Relaxed structures from a DFT study of C on O's site in ZnO (P63mc)

They can include metastable forms, forms that only their symmetry keeps from distorting, and reference structures, such as a clean host or a free molecule. Many lattices were held, and may come from another functional. Learned potentials proposed many of the starting structures, and made any amorphous part.

A supercell with the defect (1 C, 69 O and 70 Zn atoms, charge -1, net moment 1 μB), relaxed in HSE06:
140
Lattice="0 11.2078 -5.2115 8.0885 -8.4059 -5.2115 -8.0885 -8.4059 -5.2115" pbc="T T T"
O -0.002 -9.338 -13.67
O -0.016 -3.741 -13.635
Zn 0.004 -7.466 -13.056
Zn 1.62 -4.691 -13.08
Zn -1.63 -4.684 -13.027
Zn -3.223 -1.881 -13.027
Zn 0.006 -1.876 -13.031
Zn 3.236 -1.875 -13.033
O -1.615 -10.267 -11.064
O 1.616 -10.267 -11.057
O -0.003 -7.467 -11.069
O 3.238 -7.466 -11.07
O -1.627 -4.685 -11.051
O 1.619 -4.681 -11.089
O 0 -1.877 -11.055
O 3.239 -1.874 -11.056
O 1.62 0.935 -11.06
O 4.835 0.934 -11.052
O -0.008 -13.055 -11.037
O -3.251 -7.472 -11.048
O -3.228 -1.894 -11.049
O -4.809 0.917 -11.042
O -1.594 0.931 -11.05
Zn 0.002 -3.756 -10.454
Zn 3.233 -3.753 -10.453
Zn -6.464 1.859 -10.514
Zn -0.03 -14.923 -10.405
Zn -1.632 -12.127 -10.425
Zn 1.618 -12.134 -10.425
Zn -0.004 -9.334 -10.435
Zn -1.628 -6.554 -10.421
Zn 1.617 -6.54 -10.437
Zn -3.246 -3.76 -10.418
Zn -4.846 -0.938 -10.44
Zn -1.622 -0.938 -10.438
Zn 1.619 -0.935 -10.449
Zn 4.86 -0.936 -10.439
Zn -3.22 1.865 -10.427
Zn 0.011 1.873 -10.417
Zn 3.229 1.874 -10.417
Zn 6.463 1.868 -10.432
O -3.122 -9.327 -8.465
O 0.025 -9.33 -8.459
O 3.212 -9.329 -8.46
O 1.616 -6.533 -8.457
O 0.001 -3.756 -8.48
O 3.23 -3.752 -8.479
O -4.85 -0.935 -8.453
O -1.624 -0.922 -8.466
O 1.616 -0.938 -8.481
O 4.856 -0.921 -8.467
O -6.47 1.853 -8.492
O -1.604 -12.151 -8.445
O 1.62 -12.144 -8.443
O -4.864 -6.511 -8.412
O -1.62 -6.536 -8.444
O 4.848 -6.53 -8.446
O -6.471 -3.718 -8.441
O -3.231 -3.732 -8.442
O 6.462 -3.724 -8.443
O -3.219 1.867 -8.444
O 0.013 1.874 -8.444
O 3.223 1.872 -8.444
O 6.459 1.861 -8.449
O -4.835 4.666 -8.426
O -1.607 4.664 -8.444
O 1.618 4.696 -8.435
O 4.846 4.654 -8.445
Zn -4.803 -10.199 -7.87
Zn -0.006 -1.88 -7.877
Zn 3.239 -1.877 -7.871
Zn -1.569 -10.284 -7.815
Zn 1.619 -10.273 -7.824
Zn 4.809 -10.28 -7.817
Zn -3.256 -7.476 -7.825
Zn -0.002 -7.467 -7.822
Zn 3.234 -7.466 -7.823
Zn -4.856 -4.657 -7.809
Zn -1.615 -4.67 -7.819
Zn 1.617 -4.666 -7.818
Zn 4.848 -4.665 -7.82
Zn -6.471 -1.852 -7.826
Zn -3.232 -1.862 -7.827
Zn 6.466 -1.855 -7.828
Zn -4.853 0.939 -7.847
Zn -1.602 0.935 -7.811
Zn 1.617 0.912 -7.808
Zn 4.839 0.936 -7.811
Zn -3.219 3.728 -7.815
Zn 0.014 3.739 -7.803
Zn 3.221 3.738 -7.804
Zn -1.619 6.535 -7.818
Zn 1.623 6.597 -7.831
O -3.242 -1.863 -5.852
O -0.046 -1.901 -5.93
O 3.268 -1.897 -5.924
O -0.032 9.331 -5.85
O -3.224 -7.47 -5.836
O 0.01 -7.469 -5.842
O 3.226 -7.469 -5.843
O 6.46 -7.467 -5.838
O -4.846 -4.651 -5.827
O -1.616 -4.674 -5.84
O 1.618 -4.662 -5.839
O 4.851 -4.672 -5.842
O -1.605 0.936 -5.836
O 1.615 0.877 -5.849
O -3.225 3.727 -5.839
O 0.009 3.711 -5.827
O 3.225 3.707 -5.826
O -1.619 6.52 -5.84
O 1.619 6.532 -5.844
O -6.473 -7.413 -5.717
Zn -4.825 -6.52 -5.197
Zn -1.609 -6.538 -5.212
Zn 1.618 -6.523 -5.201
Zn 4.843 -6.535 -5.213
Zn -3.223 -3.723 -5.215
Zn -0.002 -3.72 -5.2
Zn 3.236 -3.716 -5.199
Zn 1.604 -1.046 -5.179
Zn -4.851 -0.926 -5.226
Zn -1.603 -0.941 -5.226
Zn 4.832 -0.943 -5.22
Zn 0.035 1.831 -5.172
Zn 3.198 1.828 -5.173
Zn -3.227 1.857 -5.212
Zn -1.607 4.653 -5.208
Zn 1.618 4.668 -5.21
Zn 0.001 7.477 -5.234
O -1.727 -0.913 -3.258
O -3.242 -3.741 -3.234
O -0.03 -3.725 -3.228
O 3.279 -3.744 -3.226
C 1.636 -0.925 -3.217
O -0.001 1.909 -3.202
Zn -0.045 -1.775 -2.67
Zn -1.606 0.94 -2.615
Zn -0.002 3.76 -2.596
Zn 1.601 0.89 -2.497
